Relaxed crystal structures

Cs2KLaF6 (Fm-3m), relaxed in PBE:
{"group": "Fm-3m", "cell": {"a": 9.872}, "sites": [["Cs", "8c", 0.25, 0.25, 0.25], ["K", "4a", 0, 0, 0], ["La", "4b", 0.5, 0.5, 0.5], ["F", "24e", 0.2644, 0, 0]]}

Cs3BiF6 (Fm-3m), relaxed in PBE:
{"group": "Fm-3m", "cell": {"a": 10.253}, "sites": [["Cs", "8c", 0.25, 0.25, 0.25], ["Cs", "4a", 0, 0, 0], ["Bi", "4b", 0.5, 0.5, 0.5], ["F", "24e", 0.2775, 0, 0]]}

Cs3LaF6 (P21/c), relaxed in PBE:
{"group": "P2_1/n", "cell": {"a": 7.126, "b": 7.346, "c": 10.147, "beta": 90.34}, "sites": [["La", "2a", 0, 0, 0], ["Cs", "2d", 0, 0, 0.5], ["Cs", "4e", 0.5144, 0.9573, 0.2454], ["F", "4e", 0.1087, 0.0582, 0.2148], ["F", "4e", 0.7349, 0.176, 0.0465], ["F", "4e", 0.1691, 0.256, 0.9283]]}

Cs2LaInF6 (Fm-3m), relaxed in PBE:
{"group": "Fm-3m", "cell": {"a": 10.005}, "sites": [["Cs", "8c", 0.25, 0.25, 0.25], ["In", "4a", 0, 0, 0], ["La", "4b", 0.5, 0.5, 0.5], ["F", "24e", 0.2674, 0, 0]]}

Cs2BaSrF6 (Fm-3m), relaxed in PBE:
{"group": "Fm-3m", "cell": {"a": 9.933}, "sites": [["Cs", "8c", 0.25, 0.25, 0.25], ["Ba", "4a", 0, 0, 0], ["Sr", "4b", 0.5, 0.5, 0.5], ["F", "24e", 0.2573, 0, 0]]}

Cs2RbLaF6 (Fm-3m), relaxed in PBE:
{"group": "Fm-3m", "cell": {"a": 10.095}, "sites": [["Cs", "8c", 0.25, 0.25, 0.25], ["Rb", "4a", 0, 0, 0], ["La", "4b", 0.5, 0.5, 0.5], ["F", "24e", 0.2696, 0, 0]]}

Cs3BiF6 (P21/c), relaxed in PBE:
{"group": "P2_1/n", "cell": {"a": 7.07, "b": 7.302, "c": 10.069, "beta": 90.09}, "sites": [["Bi", "2a", 0, 0, 0], ["Cs", "2d", 0, 0, 0.5], ["Cs", "4e", 0.5133, 0.9576, 0.2464], ["F", "4e", 0.1021, 0.0533, 0.2135], ["F", "4e", 0.7387, 0.1763, 0.0439], ["F", "4e", 0.1685, 0.2533, 0.9323]]}

Cs3SbF6 (Fm-3m), relaxed in PBE:
{"group": "Fm-3m", "cell": {"a": 10.139}, "sites": [["Cs", "8c", 0.25, 0.25, 0.25], ["Cs", "4a", 0, 0, 0], ["Sb", "4b", 0.5, 0.5, 0.5], ["F", "24e", 0.2812, 0, 0]]}

Cs2RbLaF6 (P21/c), relaxed in PBE:
{"group": "P2_1/n", "cell": {"a": 7.025, "b": 7.168, "c": 9.974, "beta": 90.19}, "sites": [["La", "2a", 0, 0, 0], ["Rb", "2d", 0, 0, 0.5], ["Cs", "4e", 0.5108, 0.9606, 0.2482], ["F", "4e", 0.091, 0.0403, 0.2245], ["F", "4e", 0.7327, 0.1855, 0.0424], ["F", "4e", 0.1814, 0.2636, 0.9444]]}
